Relaxed point defects in MgLi2Nb4O8 (P2/m)

Each is one defect in a periodic cell, named by the atoms that it adds and removes. Nearby atoms may have rearranged, and its site needn't be the most stable one. Unless it was free, the lattice is the bulk crystal's, which may come from another functional.

One interstitial Nb atom (Li12Mg6Nb25O48, charge +5), loosely relaxed in r2SCAN:
91
Lattice="-10.0376 0 0.0295 -5.0188 8.7523 0.0148 0.085 0 -10.5211" pbc="T T T"
O -8.367 5.848 -9.29
O -5.675 7.295 -9.339
O -8.365 8.737 -9.287
O -10.711 1.443 -9.225
O -5.75 1.474 -9.215
O -10.772 4.362 -9.2
O -5.693 4.394 -9.238
O -10.777 7.293 -9.209
O -8.367 2.914 -9.13
O -3.35 2.923 -9.144
O -3.301 5.843 -9.099
O -13.338 8.749 -9.067
Nb -1.602 0.019 -7.903
Nb -6.635 2.924 -7.887
Nb -1.616 2.915 -7.902
Nb -6.621 5.82 -7.886
Nb -6.637 0.004 -7.841
Nb -9.124 1.481 -7.793
Nb -4.114 1.469 -7.847
Nb -9.134 4.369 -7.832
Nb -4.104 4.362 -7.807
Nb -11.66 5.832 -7.825
Nb -14.127 7.294 -7.772
Nb -9.146 7.293 -7.824
O -0.793 1.458 -6.556
O -5.822 7.295 -6.553
O -8.296 0 -6.483
O -5.789 1.468 -6.54
O -8.283 2.942 -6.511
O -3.267 2.895 -6.526
O -10.811 4.369 -6.525
O -5.811 4.377 -6.54
O -13.318 5.838 -6.466
O -8.275 5.841 -6.535
O -10.802 7.293 -6.506
O -8.274 8.744 -6.537
Li -4.96 0.005 -5.255
Li 0.03 0.005 -5.255
Li -2.467 1.452 -5.255
Li -2.467 4.361 -5.255
Li -7.483 1.475 -5.24
Li -9.995 2.917 -5.233
Li -4.975 2.918 -5.248
Li -7.484 4.384 -5.24
Li -9.98 5.831 -5.24
Li -4.99 5.831 -5.24
Li -12.503 7.294 -5.225
Li -7.485 7.294 -5.24
O -4.14 1.459 -3.955
O -6.684 2.941 -3.969
O -1.667 2.894 -3.983
O -4.162 4.368 -3.954
O -11.692 5.835 -3.984
O -4.167 7.295 -3.974
O -11.689 8.751 -3.983
O -9.177 1.467 -3.94
O -9.158 4.377 -3.94
O -6.696 5.845 -3.943
O -9.148 7.293 -3.927
O -6.694 8.748 -3.946
Nb -5.846 1.476 -2.687
Nb -10.863 4.357 -2.672
Nb -10.881 7.292 -2.679
Nb -5.822 7.296 -2.658
Nb -8.329 0.003 -2.64
Nb -3.329 0.016 -2.61
Nb -10.853 1.467 -2.633
Nb -8.334 2.921 -2.592
Nb -3.317 2.911 -2.607
Nb -5.839 4.367 -2.648
Nb -13.35 5.834 -2.625
Nb -8.35 5.815 -2.591
O -6.6 2.913 -1.351
O -11.669 5.839 -1.382
O -11.668 8.745 -1.382
O -4.257 1.441 -1.257
O -9.215 1.473 -1.266
O -11.621 2.922 -1.337
O -4.201 4.362 -1.281
O -4.192 7.295 -1.271
O -9.278 4.392 -1.24
O -6.604 5.852 -1.193
O -6.602 8.74 -1.191
O -9.295 7.293 -1.142
Mg -9.75 0.064 0.029
Mg -5.304 0.064 0.013
Mg -10.036 2.917 0.028
Mg -5.018 2.918 0.013
Mg -10.324 5.771 0.027
Mg -4.732 5.772 0.013
Nb -7.527 7.294 0.021

One interstitial Nb atom (Li12Mg6Nb25O48, charge -1), loosely relaxed in r2SCAN:
91
Lattice="-10.0376 0 0.0295 -5.0188 8.7523 0.0148 0.085 0 -10.5211" pbc="T T T"
Mg -5.143 0.047 -10.464
Mg -4.946 2.914 -10.467
Mg -4.773 5.806 -10.475
Mg -10.004 2.915 -10.442
Mg -10.173 5.78 -10.448
Nb -7.454 7.353 -10.076
O -3.374 0.423 -9.598
O -5.408 7.428 -9.572
O -10.737 1.444 -9.222
O -5.813 1.476 -9.233
O -10.818 4.336 -9.2
O -5.769 4.36 -9.235
O -8.469 5.72 -9.179
O -10.796 7.247 -9.203
O -8.292 0.02 -9.085
O -8.418 2.876 -9.107
O -3.394 2.978 -9.139
O -3.335 5.805 -9.118
Nb -6.744 8.631 -8.066
Nb -4.129 1.443 -7.865
Nb -1.676 2.879 -7.859
Nb -9.177 1.426 -7.754
Nb -6.678 2.881 -7.849
Nb -9.209 4.298 -7.763
Nb -4.166 4.373 -7.791
Nb -11.717 5.807 -7.803
Nb -6.787 5.752 -7.798
Nb -4.155 7.293 -7.82
Nb -11.666 8.734 -7.808
Nb -9.167 7.16 -7.746
O -5.814 1.43 -6.492
O -3.31 2.888 -6.475
O -3.337 5.821 -6.457
O -5.889 7.266 -6.535
O -8.313 8.7 -6.53
O -10.805 1.562 -6.404
O -8.316 2.884 -6.435
O -5.808 4.296 -6.446
O -10.892 4.353 -6.447
O -8.392 5.727 -6.369
O -10.921 7.293 -6.423
O -13.352 8.742 -6.419
Li -0.063 0.014 -5.379
Li -2.435 1.417 -5.358
Li -7.516 1.45 -5.265
Li -4.982 2.892 -5.29
Li -2.498 4.342 -5.276
Li -10.041 5.83 -5.256
Li -5.019 5.835 -5.3
Li -12.552 7.294 -5.26
Li -7.509 7.295 -5.292
Li -10.005 8.74 -5.289
Li -10.024 2.901 -5.242
Li -7.504 4.352 -5.248
O -6.679 0.018 -3.998
O -1.685 0.01 -3.977
O -4.15 1.471 -3.964
O -1.677 2.923 -3.974
O -6.703 2.954 -3.968
O -4.161 4.385 -3.954
O -11.7 5.84 -3.969
O -4.16 7.3 -3.987
O -9.177 1.492 -3.934
O -9.168 4.39 -3.918
O -6.702 5.853 -3.948
O -9.163 7.307 -3.927
Nb -5.856 1.49 -2.689
Nb -0.832 1.468 -2.668
Nb -10.867 7.305 -2.658
Nb -5.83 7.309 -2.667
Nb -8.332 0.018 -2.649
Nb -3.334 0.025 -2.602
Nb -8.34 2.942 -2.58
Nb -3.326 2.929 -2.61
Nb -10.868 4.379 -2.648
Nb -5.851 4.395 -2.644
Nb -13.351 5.845 -2.613
Nb -8.35 5.844 -2.572
O -6.639 0.017 -1.369
O -9.222 1.498 -1.26
O -4.277 1.498 -1.305
O -11.632 2.926 -1.321
O -6.608 2.933 -1.335
O -4.221 4.387 -1.262
O -11.66 5.851 -1.342
O -14.195 7.313 -1.302
O -6.607 8.728 -1.28
O -9.282 4.394 -1.213
O -6.6 5.898 -1.249
O -9.275 7.311 -1.161
Mg -9.716 0.097 0.014

One interstitial Nb atom (Li12Mg6Nb25O48, charge -3, atomic moments summing to 1.8 μB), loosely relaxed in r2SCAN:
91
Lattice="-10.0376 0 0.0295 -5.0188 8.7523 0.0148 0.085 0 -10.5211" pbc="T T T"
Mg -5.144 0.022 -10.478
Mg -9.967 2.904 -10.487
Mg -10.278 5.763 -10.423
O -5.424 7.203 -9.639
O -5.698 4.393 -9.281
O -10.773 1.43 -9.245
O -5.795 1.477 -9.241
O -10.821 4.334 -9.19
O -8.533 5.866 -9.223
O -8.476 8.733 -9.185
O -8.337 0.022 -9.116
O -8.424 2.913 -9.144
O -3.39 2.917 -9.144
O -3.277 5.799 -9.114
O -10.882 7.298 -9.133
Nb -6.66 5.997 -8.032
Nb -1.673 2.899 -7.875
Nb -6.699 2.965 -7.875
Nb -6.696 0.02 -7.818
Nb -9.187 1.451 -7.8
Nb -4.185 1.489 -7.808
Nb -9.157 4.372 -7.801
Nb -4.151 4.378 -7.797
Nb -11.701 5.829 -7.772
Nb -9.23 7.31 -7.752
Nb -4.189 7.279 -7.843
Nb -6.74 8.7 -7.836
O -8.355 0.001 -6.462
O -5.865 1.488 -6.488
O -0.815 1.47 -6.51
O -8.331 2.914 -6.483
O -3.302 2.911 -6.474
O -5.823 4.337 -6.483
O -10.852 4.352 -6.472
O -8.317 5.829 -6.481
O -3.326 5.834 -6.451
O -5.88 7.286 -6.487
O -3.352 0.032 -6.447
O -10.879 7.307 -6.424
Li 0.023 0.002 -5.305
Li -2.464 1.444 -5.267
Li -5.001 2.941 -5.263
Li -2.462 4.356 -5.264
Li -5.052 5.809 -5.313
Li -4.967 0.018 -5.214
Li -7.492 1.507 -5.249
Li -9.98 2.929 -5.242
Li -7.502 4.434 -5.235
Li -9.905 5.791 -5.151
Li -7.486 7.238 -5.225
Li -12.512 7.293 -5.238
O -1.564 0.029 -4.05
O -6.618 0.013 -4.019
O -9.105 1.482 -3.996
O -4.131 1.484 -3.998
O -11.669 2.905 -4.007
O -6.645 2.931 -3.998
O -9.174 4.276 -4.031
O -4.122 4.36 -4.011
O -11.642 5.839 -4.033
O -6.68 5.844 -3.952
O -14.133 7.305 -4.018
O -9.082 7.297 -3.893
Nb -8.272 0.022 -2.668
Nb -10.778 1.487 -2.681
Nb -5.788 1.457 -2.68
Nb -10.809 4.379 -2.69
Nb -5.804 4.372 -2.68
Nb -13.301 5.832 -2.681
Nb -5.748 7.312 -2.713
Nb -3.179 0.007 -2.633
Nb -3.261 2.909 -2.64
Nb -8.285 2.96 -2.612
Nb -10.822 7.285 -2.639
Nb -8.294 5.97 -2.361
O -6.637 0.033 -1.362
O -11.696 5.797 -1.365
O -1.446 0.025 -1.321
O -9.178 1.484 -1.251
O -11.574 2.922 -1.342
O -6.554 2.92 -1.345
O -4.135 4.339 -1.302
O -6.362 5.817 -1.251
O -14.121 7.308 -1.329
O -4.192 1.46 -1.239
O -9.267 4.384 -1.193
O -9.576 7.193 -0.904
Nb -7.524 7.253 -0.063
Mg -9.804 0.028 0
Mg -5.017 2.91 0.016
Mg -4.68 5.758 -0.049

One interstitial Nb atom (Li12Mg6Nb25O48, charge +2, atomic moments summing to 2.7 μB), loosely relaxed in r2SCAN:
91
Lattice="-10.0376 0 0.0295 -5.0188 8.7523 0.0148 0.085 0 -10.5211" pbc="T T T"
Mg -9.727 0.045 -10.473
Mg -5.158 0.047 -10.477
Mg -9.952 2.915 -10.467
Mg -4.934 2.918 -10.481
Mg -10.178 5.786 -10.461
Mg -4.706 5.789 -10.487
Nb -7.442 7.293 -10.465
O -5.607 7.292 -9.278
O -3.424 0.016 -9.182
O -10.731 1.442 -9.203
O -5.761 1.475 -9.191
O -10.781 4.359 -9.178
O -5.712 4.39 -9.217
O -8.442 5.817 -9.168
O -10.788 7.293 -9.172
O -8.332 0 -9.072
O -8.388 2.913 -9.102
O -3.367 2.921 -9.117
O -3.313 5.835 -9.085
Nb -1.619 0.012 -7.875
Nb -6.655 2.928 -7.856
Nb -1.635 2.908 -7.87
Nb -6.638 5.826 -7.86
Nb -6.652 0.005 -7.812
Nb -9.14 1.465 -7.766
Nb -4.13 1.471 -7.798
Nb -9.151 4.366 -7.783
Nb -4.121 4.371 -7.781
Nb -11.669 5.833 -7.797
Nb -9.167 7.293 -7.771
Nb -14.137 7.295 -7.737
O -5.811 1.475 -6.492
O -0.803 1.458 -6.512
O -8.298 2.929 -6.465
O -3.28 2.904 -6.478
O -10.832 4.361 -6.476
O -5.822 4.378 -6.498
O -8.29 5.835 -6.484
O -10.824 7.295 -6.456
O -5.831 7.294 -6.514
O -8.289 8.748 -6.484
O -8.301 0.004 -6.439
O -13.32 5.83 -6.424
Li -4.971 0.007 -5.217
Li 0.033 0.01 -5.243
Li -2.463 1.45 -5.232
Li -7.486 1.474 -5.214
Li -9.999 2.909 -5.208
Li -4.978 2.921 -5.223
Li -7.483 4.381 -5.217
Li -2.465 4.359 -5.23
Li -9.985 5.83 -5.205
Li -4.985 5.821 -5.228
Li -12.506 7.293 -5.2
Li -7.486 7.294 -5.219
O -6.67 0.003 -3.987
O -1.661 0 -3.961
O -6.672 2.93 -3.963
O -1.654 2.905 -3.977
O -4.142 4.359 -3.95
O -11.691 5.831 -3.973
O -9.158 1.473 -3.936
O -4.131 1.456 -3.944
O -9.149 4.376 -3.929
O -6.681 5.835 -3.946
O -14.182 7.291 -3.941
O -9.142 7.292 -3.919
Nb -5.832 1.464 -2.662
Nb -10.869 7.289 -2.661
Nb -5.805 7.292 -2.662
Nb -8.321 0.004 -2.615
Nb -3.315 0.011 -2.588
Nb -10.839 1.466 -2.629
Nb -8.316 2.924 -2.573
Nb -3.299 2.908 -2.588
Nb -10.85 4.371 -2.647
Nb -5.822 4.364 -2.644
Nb -13.338 5.826 -2.6
Nb -8.335 5.82 -2.573
O -1.518 0.009 -1.277
O -11.603 2.92 -1.312
O -6.586 2.913 -1.324
O -11.656 5.835 -1.34
O -6.538 5.825 -1.263
O -4.183 7.292 -1.258
O -11.655 8.75 -1.342
O -4.24 1.444 -1.227
O -9.21 1.475 -1.234
O -9.259 4.39 -1.213
O -4.193 4.36 -1.25
O -9.347 7.293 -1.159

One interstitial Nb atom (Li12Mg6Nb25O48, charge +4, atomic moments summing to 0.9 μB), relaxed in r2SCAN:
91
Lattice="-10.0376 0 0.0295 -5.0188 8.7523 0.0148 0.085 0 -10.5211" pbc="T T T"
Mg -9.674 0.041 -10.482
Mg -5.197 0.039 -10.504
Mg -9.942 2.902 -10.484
Mg -4.924 2.903 -10.5
Mg -10.21 5.764 -10.487
Mg -4.646 5.766 -10.495
Nb -7.432 7.278 -10.49
O -8.368 5.829 -9.265
O -5.65 7.286 -9.312
O -8.353 8.718 -9.268
O -10.703 1.427 -9.211
O -5.734 1.457 -9.211
O -10.757 4.347 -9.194
O -5.684 4.381 -9.228
O -10.762 7.28 -9.194
O -8.358 2.897 -9.121
O -3.34 2.908 -9.137
O -3.286 5.83 -9.094
O -13.325 8.731 -9.065
Nb -1.589 0.002 -7.884
Nb -6.625 2.908 -7.878
Nb -1.609 2.9 -7.892
Nb -6.61 5.808 -7.873
Nb -9.109 1.457 -7.785
Nb -4.096 1.451 -7.836
Nb -9.117 4.357 -7.82
Nb -4.091 4.354 -7.8
Nb -11.642 5.819 -7.819
Nb -14.121 7.28 -7.758
Nb -9.125 7.278 -7.81
Nb -11.643 8.743 -7.819
O -0.778 1.444 -6.54
O -5.778 1.455 -6.525
O -8.271 2.921 -6.497
O -3.256 2.884 -6.511
O -10.799 4.352 -6.51
O -5.798 4.362 -6.525
O -13.299 5.819 -6.452
O -8.263 5.823 -6.514
O -10.793 7.28 -6.492
O -5.803 7.279 -6.529
O -13.297 8.74 -6.452
O -8.265 8.733 -6.514
Li -2.46 1.44 -5.243
Li -7.474 1.462 -5.231
Li -9.988 2.904 -5.221
Li -4.967 2.906 -5.242
Li -2.458 4.347 -5.246
Li -7.468 4.362 -5.235
Li -9.982 5.814 -5.227
Li -4.976 5.808 -5.234
Li -12.494 7.282 -5.216
Li -7.474 7.276 -5.231
Li -15.006 8.747 -5.199
Li -9.974 8.743 -5.227
O -4.132 1.442 -3.953
O -6.676 2.922 -3.967
O -1.658 2.884 -3.982
O -4.153 4.351 -3.954
O -11.69 5.819 -3.982
O -4.157 7.279 -3.971
O -11.689 8.738 -3.982
O -9.17 1.453 -3.938
O -9.154 4.361 -3.938
O -6.685 5.825 -3.95
O -9.148 7.278 -3.936
O -6.686 8.735 -3.95
Nb -0.814 1.448 -2.657
Nb -5.839 1.45 -2.679
Nb -10.858 4.348 -2.663
Nb -10.866 7.278 -2.675
Nb -5.825 7.28 -2.653
Nb -8.324 2.906 -2.586
Nb -3.306 2.897 -2.601
Nb -5.834 4.356 -2.642
Nb -13.346 5.815 -2.615
Nb -8.342 5.804 -2.594
Nb -13.346 8.74 -2.615
Nb -8.341 8.749 -2.592
O -11.663 5.827 -1.369
O -11.664 8.728 -1.369
O -4.247 1.424 -1.251
O -9.212 1.459 -1.254
O -11.611 2.908 -1.327
O -6.591 2.898 -1.342
O -4.198 4.348 -1.268
O -4.188 7.278 -1.268
O -9.266 4.379 -1.237
O -6.598 5.84 -1.196
O -9.298 7.272 -1.151
O -6.584 8.728 -1.199

One interstitial Nb atom (Li12Mg6Nb25O48, charge -2, atomic moments summing to 0.9 μB), loosely relaxed in r2SCAN:
91
Lattice="-10.0376 0 0.0295 -5.0188 8.7523 0.0148 0.085 0 -10.5211" pbc="T T T"
Mg -5.152 0.021 -10.484
Mg -10.283 5.759 -10.428
O -5.454 7.264 -9.569
O -5.726 4.39 -9.262
O -10.766 1.433 -9.247
O -5.796 1.476 -9.235
O -10.825 4.336 -9.185
O -8.497 5.871 -9.206
O -8.484 8.719 -9.201
O -8.317 0.016 -9.117
O -8.422 2.911 -9.141
O -3.388 2.922 -9.148
O -3.276 5.803 -9.124
O -10.875 7.291 -9.133
Nb -1.673 2.878 -7.881
Nb -6.693 2.957 -7.884
Nb -6.718 5.908 -7.947
Nb -6.73 8.686 -7.903
Nb -6.683 0.015 -7.817
Nb -9.179 1.441 -7.803
Nb -4.181 1.483 -7.819
Nb -9.186 4.364 -7.804
Nb -4.149 4.383 -7.806
Nb -11.703 5.82 -7.777
Nb -9.232 7.302 -7.755
Nb -4.14 7.28 -7.839
O -8.338 0.006 -6.463
O -3.321 0.033 -6.48
O -0.807 1.449 -6.529
O -5.853 1.497 -6.499
O -8.322 2.919 -6.497
O -3.295 2.915 -6.486
O -10.862 4.337 -6.482
O -5.83 4.377 -6.514
O -8.335 5.808 -6.476
O -3.32 5.827 -6.458
O -5.882 7.282 -6.548
O -10.875 7.301 -6.424
Li 0.035 0.008 -5.3
Li -2.464 1.444 -5.259
Li -4.991 2.946 -5.251
Li -2.465 4.353 -5.255
Li -5.026 5.82 -5.289
Li -4.95 0.026 -5.205
Li -7.483 1.502 -5.239
Li -9.985 2.92 -5.232
Li -7.514 4.418 -5.209
Li -12.498 7.294 -5.221
Li -7.491 7.256 -5.211
Li -9.921 5.786 -5.137
O -1.562 0.03 -4.051
O -6.618 0.014 -4.024
O -9.11 1.482 -3.997
O -4.127 1.483 -3.993
O -6.646 2.936 -3.998
O -1.634 2.903 -4.031
O -9.177 4.279 -4.022
O -4.127 4.361 -4.011
O -11.647 5.835 -4.031
O -6.678 5.848 -3.954
O -14.135 7.304 -4.026
O -9.073 7.302 -3.878
Nb -8.272 0.022 -2.672
Nb -10.78 1.488 -2.68
Nb -5.791 1.456 -2.679
Nb -10.817 4.379 -2.688
Nb -5.804 4.377 -2.677
Nb -13.306 5.832 -2.676
Nb -5.747 7.317 -2.714
Nb -3.172 0.021 -2.622
Nb -3.269 2.911 -2.633
Nb -8.29 2.957 -2.612
Nb -10.83 7.288 -2.643
Nb -8.285 5.965 -2.361
O -6.643 0.032 -1.365
O -11.7 5.798 -1.369
O -1.436 0.028 -1.314
O -9.175 1.485 -1.26
O -11.579 2.923 -1.343
O -6.562 2.922 -1.349
O -4.146 4.353 -1.294
O -14.129 7.311 -1.322
O -4.2 1.467 -1.235
O -9.268 4.381 -1.197
O -6.36 5.828 -1.245
O -9.584 7.183 -0.915
Nb -7.546 7.273 -0.104
Mg -9.78 0.03 -0.008
Mg -10.049 2.902 0.026
Mg -5.02 2.92 0.009
Mg -4.709 5.797 -0.033

One interstitial Nb atom (Li12Mg6Nb25O48, charge -4, atomic moments summing to 0.9 μB), loosely relaxed in r2SCAN:
91
Lattice="-10.0376 0 0.0295 -5.0188 8.7523 0.0148 0.085 0 -10.5211" pbc="T T T"
Mg -5.146 0.025 -10.471
Mg -9.96 2.909 -10.486
Mg -4.929 2.909 -10.502
Mg -10.281 5.756 -10.417
O -5.423 7.212 -9.674
O -5.694 4.398 -9.289
O -10.77 1.433 -9.249
O -5.793 1.477 -9.245
O -10.825 4.327 -9.197
O -8.558 5.861 -9.221
O -8.485 8.739 -9.17
O -8.346 0.03 -9.119
O -8.423 2.917 -9.141
O -3.396 2.914 -9.138
O -3.288 5.799 -9.112
O -10.887 7.299 -9.121
Nb -6.649 6.043 -8.073
Nb -1.676 2.905 -7.873
Nb -6.696 2.959 -7.864
Nb -6.705 0.017 -7.815
Nb -9.188 1.456 -7.796
Nb -4.188 1.485 -7.8
Nb -9.157 4.377 -7.799
Nb -4.162 4.38 -7.787
Nb -11.707 5.831 -7.771
Nb -4.223 7.284 -7.84
Nb -6.745 8.716 -7.814
Nb -9.226 7.304 -7.747
O -8.362 0 -6.456
O -5.87 1.474 -6.474
O -0.813 1.486 -6.498
O -8.334 2.911 -6.474
O -3.303 2.908 -6.468
O -10.856 4.355 -6.463
O -8.32 5.828 -6.477
O -5.881 7.292 -6.454
O -3.362 0.031 -6.432
O -5.809 4.289 -6.446
O -3.331 5.843 -6.444
O -10.883 7.305 -6.419
Li -2.464 1.446 -5.266
Li -4.996 2.926 -5.253
Li -2.462 4.359 -5.264
Li -5.061 5.8 -5.326
Li -4.992 8.751 -5.292
Li -4.971 0.014 -5.218
Li -7.493 1.506 -5.248
Li -9.979 2.93 -5.242
Li -7.493 4.433 -5.243
Li -9.903 5.785 -5.158
Li -7.484 7.222 -5.237
Li -12.513 7.293 -5.242
O -1.552 0.035 -4.07
O -6.613 0.014 -4.019
O -9.099 1.481 -4.001
O -4.129 1.49 -4.011
O -11.666 2.908 -4.011
O -6.638 2.923 -3.996
O -9.17 4.269 -4.044
O -4.11 4.36 -4.013
O -11.638 5.839 -4.034
O -6.665 5.832 -3.973
O -14.12 7.306 -4.02
O -9.09 7.293 -3.945
Nb -8.267 0.026 -2.667
Nb -10.778 1.484 -2.683
Nb -5.777 1.454 -2.682
Nb -10.799 4.378 -2.692
Nb -5.795 4.374 -2.682
Nb -13.295 5.832 -2.681
Nb -5.747 7.304 -2.728
Nb -8.2 8.74 -2.659
Nb -3.254 2.904 -2.639
Nb -8.279 2.961 -2.613
Nb -10.797 7.284 -2.635
Nb -8.305 6.004 -2.372
O -6.632 0.036 -1.361
O -11.69 5.798 -1.366
O -1.457 0.01 -1.337
O -11.568 2.921 -1.34
O -6.545 2.921 -1.348
O -4.128 4.339 -1.296
O -6.381 5.832 -1.263
O -14.118 7.308 -1.34
O -4.189 1.449 -1.239
O -9.178 1.487 -1.247
O -9.267 4.392 -1.187
O -9.577 7.197 -0.861
Mg -4.687 5.756 -0.053
Mg -9.814 0.037 -0.005
Nb -7.531 7.252 -0.015

One interstitial O atom (Li12Mg6Nb24O49, charge -2), loosely relaxed in r2SCAN:
91
Lattice="-10.0376 0 0.0295 -5.0188 8.7523 0.0148 0.085 0 -10.5211" pbc="T T T"
Mg -9.95 5.85 -10.423
Mg -9.948 8.738 -10.423
O -10.772 1.47 -9.292
O -5.755 1.468 -9.278
O -10.778 4.367 -9.266
O -5.753 4.366 -9.303
O -5.757 7.293 -9.292
O -8.419 0.004 -9.206
O -8.396 2.912 -9.194
O -3.376 2.926 -9.211
O -3.398 5.831 -9.215
O -10.765 7.296 -9.219
O -8.41 5.848 -9.12
O -8.415 8.738 -9.112
Nb -6.72 0.007 -7.935
Nb -1.642 0.026 -7.94
Nb -9.168 1.463 -7.861
Nb -6.667 2.907 -7.925
Nb -1.651 2.931 -7.941
Nb -4.151 4.372 -7.874
Nb -11.735 5.837 -7.917
Nb -6.665 5.813 -7.925
Nb -4.168 7.297 -7.868
Nb -4.128 1.488 -7.849
Nb -9.149 4.356 -7.84
Nb -9.182 7.292 -7.622
O -3.087 0.322 -6.563
O -8.124 5.524 -6.556
O -11.269 7.299 -6.626
O -8.373 0.025 -6.518
O -10.819 1.494 -6.537
O -5.842 1.468 -6.533
O -8.314 2.875 -6.517
O -3.292 2.963 -6.527
O -5.803 4.346 -6.549
O -10.861 4.37 -6.523
O -3.352 5.81 -6.535
O -5.839 7.296 -6.535
O -9.237 7.306 -5.768
Li 0.025 0.009 -5.326
Li -7.495 1.443 -5.296
Li -2.439 1.518 -5.267
Li -9.985 2.913 -5.29
Li -4.966 2.923 -5.303
Li -7.453 4.332 -5.256
Li -12.506 4.398 -5.28
Li -5.002 5.831 -5.311
Li -5.025 0.093 -5.249
Li -9.993 5.741 -5.228
Li -12.546 7.289 -5.239
Li -7.474 7.34 -5.25
O -9.124 1.461 -3.96
O -11.665 2.928 -3.97
O -6.645 2.909 -3.984
O -4.103 4.373 -3.975
O -6.669 8.748 -3.951
O -4.102 1.434 -3.927
O -9.12 4.398 -3.914
O -11.652 5.85 -3.943
O -6.669 5.84 -3.949
O -14.148 7.293 -3.935
O -11.652 8.738 -3.942
O -9.087 7.288 -3.618
Nb -10.819 1.461 -2.654
Nb -5.798 4.369 -2.669
Nb -5.803 7.292 -2.655
Nb -5.801 1.45 -2.647
Nb -8.29 2.915 -2.586
Nb -3.274 2.917 -2.601
Nb -10.819 4.385 -2.633
Nb -13.312 5.833 -2.573
Nb -10.822 7.288 -2.571
Nb -13.313 8.75 -2.573
Nb -3.265 0.006 -2.505
Nb -8.284 5.822 -2.489
O -6.585 0.012 -1.305
O -1.519 0.014 -1.328
O -11.583 2.919 -1.328
O -6.564 2.915 -1.341
O -4.192 4.375 -1.259
O -11.606 5.821 -1.286
O -6.536 5.819 -1.313
O -4.193 7.294 -1.258
O -9.212 1.462 -1.245
O -4.196 1.477 -1.219
O -9.215 4.356 -1.203
O -9.22 7.294 -1.122
Mg -10.033 0.001 0.025
Mg -10.044 2.92 0.026
Mg -5.023 2.916 0.012
Mg -5.012 5.834 0.011

One interstitial O atom (Li12Mg6Nb24O49, charge -4), loosely relaxed in r2SCAN:
91
Lattice="-10.0376 0 0.0295 -5.0188 8.7523 0.0148 0.085 0 -10.5211" pbc="T T T"
O -10.752 1.481 -9.217
O -5.769 1.469 -9.23
O -10.784 4.372 -9.222
O -5.745 4.368 -9.243
O -10.807 7.294 -9.183
O -5.722 7.303 -9.232
O -8.383 0.014 -9.121
O -3.411 0.019 -9.135
O -8.41 2.924 -9.131
O -3.391 2.931 -9.147
O -8.431 5.835 -9.132
O -3.377 5.836 -9.136
Nb -1.647 0.022 -7.9
Nb -6.676 2.936 -7.878
Nb -1.655 2.926 -7.893
Nb -6.68 5.855 -7.886
Nb -6.664 0.009 -7.848
Nb -9.162 1.47 -7.79
Nb -4.149 1.478 -7.811
Nb -9.172 4.386 -7.797
Nb -4.159 4.387 -7.808
Nb -11.687 5.837 -7.84
Nb -9.161 7.298 -7.795
Nb -4.135 7.311 -7.804
O -8.317 0.008 -6.465
O -3.299 0.001 -6.481
O -5.844 1.481 -6.511
O -0.826 1.472 -6.529
O -8.321 2.922 -6.479
O -3.301 2.923 -6.496
O -10.866 4.37 -6.494
O -5.857 4.392 -6.517
O -8.325 5.825 -6.464
O -3.304 5.831 -6.483
O -10.857 7.294 -6.479
O -5.849 7.31 -6.512
Li -2.486 1.416 -5.174
Li -7.479 1.461 -5.214
Li -9.978 2.938 -5.205
Li -4.942 2.868 -5.224
Li -12.49 4.365 -5.197
Li -7.494 4.402 -5.182
Li -4.994 5.88 -5.167
Li -12.519 7.291 -5.191
Li -4.995 8.716 -5.168
Li -9.945 5.845 -5.138
Li -7.487 7.301 -5.116
Li -9.917 8.739 -5.12
O -6.681 0.004 -4.052
O -6.645 2.88 -4.07
O -1.622 0.03 -3.987
O -9.108 1.485 -4.041
O -4.104 1.459 -4.019
O -11.651 2.95 -4.047
O -4.063 4.331 -4.041
O -9.131 4.359 -4.001
O -11.689 5.825 -4.04
O -6.625 5.806 -3.982
O -14.168 7.29 -3.977
O -9.148 7.278 -3.903
Nb -5.788 1.407 -2.704
Nb -10.767 1.53 -2.696
Nb -5.726 4.273 -2.733
Nb -10.808 4.41 -2.678
Nb -10.93 7.292 -2.667
Nb -8.349 0.013 -2.633
Nb -8.27 2.939 -2.624
Nb -3.233 2.866 -2.635
Nb -3.316 5.817 -2.645
Nb -8.216 5.859 -2.484
Nb -5.951 7.295 -2.534
Nb -8.206 8.642 -2.43
O -6.688 0.044 -1.361
O -6.537 2.845 -1.372
O -1.37 0.369 -1.286
O -11.547 2.978 -1.344
O -4.107 4.301 -1.275
O -6.381 5.43 -1.314
O -11.679 5.793 -1.331
O -4.21 1.446 -1.2
O -9.145 1.534 -1.242
O -9.223 4.387 -1.193
O -4.233 7.296 -1.197
O -9.647 7.33 -1.142
O -7.481 7.259 -1.086
Mg -9.971 0.028 0.022
Mg -5.131 0.028 0.014
Mg -10.027 2.925 -0.002
Mg -5.006 2.922 -0.026
Mg -10.115 5.837 0.022
Mg -4.98 5.824 0.003
